Relaxed structures from a DFT study of the aqueous oxidation of the Ge-H bond of GeH3-H by H2O2; 3 further explicit waters, one-step oxidation

They can include metastable forms and fragments. Learned potentials proposed many of the starting structures.

The reactants' complex (1 Ge, 12 H and 5 O atoms, singlet), relaxed in B3LYP-D4 in a continuum of water:
18
pbc="F F F"
Ge -0.411 2.589 0.012
H 0.091 1.776 -1.192
O 2.401 -1.6 0.254
O 2.331 -0.593 -0.778
O -1.658 -0.954 0.224
O 0.512 -0.69 1.945
O 0.013 -1.277 -1.974
H 0.528 2.373 1.212
H -0.437 4.085 -0.35
H -1.832 2.131 0.387
H 1.747 -1.263 0.929
H 1.507 -0.854 -1.278
H -2.2 -0.149 0.18
H -2.281 -1.67 0.428
H -0.299 -0.753 1.388
H 0.636 0.261 2.091
H -0.636 -1.204 -1.237
H -0.012 -2.208 -2.242

The products' complex (1 Ge, 12 H and 5 O atoms, singlet), relaxed in B3LYP-D4 in a continuum of water:
18
pbc="F F F"
Ge 1.124 -0.796 1.859
H 1.664 -0.377 -1.96
O -0.93 -1.948 -1.092
O 0.771 -0.17 -2.274
O -0.637 -0.91 1.388
O -1.635 1.585 0.91
O -0.012 2.214 -1.189
H 1.861 0.014 0.779
H 1.584 -2.258 1.906
H 1.204 -0.111 3.234
H -0.631 -2.87 -1.081
H 0.191 -0.867 -1.871
H -0.846 -1.634 -0.152
H -1.027 -0.006 1.268
H -1.062 1.868 0.152
H -1.433 2.206 1.626
H 0.274 1.36 -1.604
H -0.46 2.701 -1.897
